Relaxed structures: I41/amd BaCu2O2(101) on C2/c Ba2ZnO3(001)

2 cells of BaCu2O2(101) on 2 of Ba2ZnO3(001), with [1-1-1] along [1-10]; the film is strained by +1.9% and −1.8% in the plane and +0.5% along its normal. The learned potential PET-MAD placed the film on the substrate, for up to three pairs of terminations. DFT then relaxed up to 6 Å on each side of the interface, with the rest of the substrate held and the rest of the film rigid, and the same atoms of each slab alone.

The interface (40 Ba, 32 Cu, 68 O and 12 Zn atoms), relaxed in r2SCAN+rVV10:
152
Lattice="-2.9014 5.6641 0 -8.7042 -5.6641 0 0 0 51.2" pbc="T T F"
O -7.999 -1.309 6.787
O -2.196 -1.309 6.787
Ba -5.526 -1.384 7.102
Ba -2.624 4.28 7.102
O -5.789 -3.717 7.951
O -2.887 1.947 7.951
Zn -8.353 0.021 8.12
Zn -2.55 0.021 8.12
Ba -8.376 -3.342 8.162
Ba -5.474 2.322 8.162
O -6.698 -0.049 9.246
O -0.895 -0.049 9.246
O -9.642 -1.092 9.28
O -3.84 -1.092 9.28
Zn -10.902 -0.015 10.365
Zn -5.099 -0.016 10.365
Ba -8.02 2.306 10.55
Ba -2.217 2.306 10.55
O -7.749 -3.745 10.762
O -4.847 1.919 10.762
Ba -8.013 -1.185 11.472
Ba -2.21 -1.185 11.472
O -5.266 -1.118 12.007
O -2.364 4.546 12.007
O -7.858 1.118 12.868
O -2.055 1.118 12.868
Ba -8.004 -4.487 13.381
Ba -5.103 1.177 13.381
O -8.303 -1.939 14.104
O -5.401 3.725 14.104
Ba -5.099 -2.325 14.351
Ba -2.198 3.339 14.351
Zn -8.011 -0.023 14.484
Zn -2.209 -0.023 14.484
O -6.372 -0.033 15.571
O -0.569 -0.033 15.571
O -9.273 1.077 15.571
O -3.471 1.077 15.571
Zn -10.535 -0.023 16.658
Zn -4.733 -0.023 16.658
Ba -7.645 -2.325 16.791
Ba -4.743 3.339 16.791
O -10.244 -1.939 17.038
O -4.442 -1.939 17.038
Ba -7.642 1.177 17.761
Ba -1.839 1.177 17.761
O -7.787 -4.546 18.273
O -4.886 1.118 18.273
O -7.478 -1.118 19.135
O -4.577 4.546 19.135
Ba -4.724 -1.185 19.631
Ba -10.517 -1.17 19.654
O -7.944 1.916 20.368
O -2.104 1.929 20.388
Ba -7.675 -3.325 20.634
Ba -4.665 2.344 20.628
Zn -7.617 -0.003 20.747
Zn -1.829 0.014 20.77
O -0.198 0 21.822
O -8.839 -1.091 21.853
O -3.061 -1.14 21.852
O -6.002 0.008 21.858
Zn -10.145 0.014 22.835
Zn -4.325 -0.018 22.838
Ba -7.293 2.27 22.932
Ba -1.438 2.302 23.187
O -6.995 -3.721 23.302
O -4.056 1.864 23.323
Ba -7.297 -1.209 24.236
Ba -4.296 4.418 24.215
O -10.35 -1.116 24.399
O -4.597 -1.175 24.452
O -1.406 1.003 25.507
O -7.183 1.22 25.553
Ba -7.285 -4.693 25.812
Cu -4.382 -2.506 25.797
Ba -4.249 1.023 25.818
O -7.274 -2.295 26.902
O -4.367 3.33 26.964
Cu -1.423 1.266 27.313
Cu -7.224 1.268 27.398
Cu -5.841 -1.369 27.537
Cu -2.912 -1.409 27.549
Cu -8.673 -1.357 27.568
Cu -2.961 4.299 27.591
O -10.162 -0.525 28.204
O -4.367 -0.522 28.211
O -1.447 1.643 29.116
O -7.252 1.622 29.199
Ba -7.26 -3.892 29.358
Ba -4.333 1.778 29.382
Cu -7.254 -0.036 29.936
Cu -1.45 -0.013 29.88
Ba -10.157 -1.82 30.603
Ba -4.353 -1.82 30.62
O -7.253 -1.696 30.677
O -4.364 4.005 30.668
O -10.156 0.465 31.9
O -4.354 0.465 31.9
Cu -8.704 -4.236 32.468
Cu -7.255 -1.406 32.466
Cu -8.702 1.422 32.462
Cu -5.803 1.428 32.468
Cu -2.899 1.422 32.462
Cu -4.354 4.258 32.466
O -7.255 2.387 33.032
O -1.452 2.387 33.032
O -7.254 -1.1 34.267
Ba -10.156 -1.018 34.323
Ba -4.353 -1.018 34.323
O -4.353 4.564 34.267
Cu -7.255 -2.787 34.955
Cu -4.354 2.877 34.955
O -7.255 -4.474 35.642
Ba -7.255 1.109 35.586
Ba -1.452 1.109 35.586
O -4.353 1.19 35.642
O -10.156 -2.297 36.877
O -4.354 -2.297 36.877
Cu -7.255 -4.167 37.443
Cu -8.702 -1.34 37.439
Cu -5.803 -1.333 37.445
Cu -2.899 -1.34 37.439
Cu -4.354 1.497 37.443
Cu -2.901 4.331 37.445
O -7.255 -0.374 38.009
O -1.452 -0.374 38.009
O -7.254 -3.861 39.244
O -4.353 1.803 39.244
Ba -7.255 1.884 39.3
Ba -1.452 1.884 39.3
Cu -10.147 0.111 39.909
Cu -4.328 0.117 39.906
Ba -7.239 -1.665 40.559
O -10.112 -1.581 40.553
O -4.296 -1.55 40.596
Ba -4.368 3.989 40.619
O -7.271 0.337 42.21
Cu -10.098 -1.349 42.368
Cu -4.461 -1.083 42.394
O -1.423 0.199 42.396
Cu -8.689 -4.35 42.492
Cu -2.933 1.217 42.536
Cu -8.781 1.339 42.508
Cu -5.746 1.286 42.576
O -7.304 -3.192 42.685
O -4.306 2.398 42.755
Cu -7.224 2.665 43.839
O -10.116 -1.263 44.151
O -4.771 -1.262 44.197
Ba -7.462 -1.289 44.354
Ba -3.852 4.27 44.402

The strained slab of I41/amd BaCu2O2(101) alone (16 Ba, 32 Cu and 32 O atoms), relaxed in r2SCAN+rVV10:
80
Lattice="-2.9014 5.6641 0 -8.7042 -5.6641 0 0 0 32" pbc="T T F"
Ba -7.762 -4.219 6.606
Ba -4.14 1.401 6.624
O -6.858 1.328 6.746
O -1.513 1.36 6.767
Cu -4.378 -2.619 7.171
O -7.282 -2.315 8.188
O -4.319 3.294 8.289
Cu -8.668 -1.154 8.425
Cu -5.852 -1.212 8.391
Cu -2.84 -1.244 8.461
Cu -2.909 4.417 8.484
O -10.172 -0.144 8.606
Cu -7.158 1.136 8.562
Cu -1.516 1.455 8.562
O -4.345 -0.244 8.738
Ba -7.24 -3.913 10.356
O -7.306 1.618 10.354
O -1.481 1.679 10.377
Ba -4.366 1.755 10.415
Cu -7.261 -0.043 11.048
Cu -1.458 -0.005 11.037
Ba -4.35 -1.814 11.639
Ba -10.155 -1.799 11.655
O -7.219 -1.723 11.72
O -4.35 3.977 11.715
O -10.15 0.458 12.943
O -4.348 0.458 12.943
Cu -8.698 -4.242 13.511
Cu -7.249 -1.412 13.509
Cu -8.696 1.416 13.505
Cu -5.797 1.422 13.511
Cu -2.893 1.416 13.505
Cu -4.348 4.252 13.509
O -7.249 2.381 14.075
O -1.446 2.381 14.075
O -7.248 -1.106 15.31
O -4.347 4.558 15.31
Ba -10.15 -1.025 15.366
Ba -4.348 -1.024 15.366
Cu -7.249 -2.793 15.998
Cu -4.348 2.871 15.998
Ba -7.249 1.103 16.629
Ba -1.446 1.103 16.629
O -7.249 -4.48 16.685
O -4.347 1.184 16.685
O -10.15 -2.303 17.92
O -4.348 -2.303 17.92
Cu -7.249 -4.173 18.486
Cu -8.696 -1.346 18.482
Cu -5.797 -1.339 18.488
Cu -2.893 -1.346 18.482
Cu -4.348 1.491 18.486
Cu -2.896 4.325 18.488
O -7.249 -0.38 19.052
O -1.446 -0.38 19.052
O -7.248 -3.867 20.287
O -4.347 1.797 20.287
Ba -7.249 1.878 20.343
Ba -1.446 1.878 20.343
Cu -4.322 0.111 20.949
Cu -10.141 0.105 20.951
Ba -7.233 -1.671 21.602
O -10.106 -1.587 21.596
O -4.29 -1.556 21.639
Ba -4.362 3.983 21.662
O -7.265 0.331 23.253
Cu -10.092 -1.355 23.411
Cu -4.455 -1.089 23.437
O -1.418 0.192 23.439
Cu -8.683 -4.356 23.535
Cu -2.927 1.211 23.579
Cu -8.775 1.333 23.55
Cu -5.74 1.28 23.619
O -7.298 -3.199 23.729
O -4.3 2.392 23.798
Cu -7.218 2.659 24.882
O -10.11 -1.269 25.194
O -4.765 -1.269 25.24
Ba -7.456 -1.295 25.397
Ba -3.846 4.264 25.445
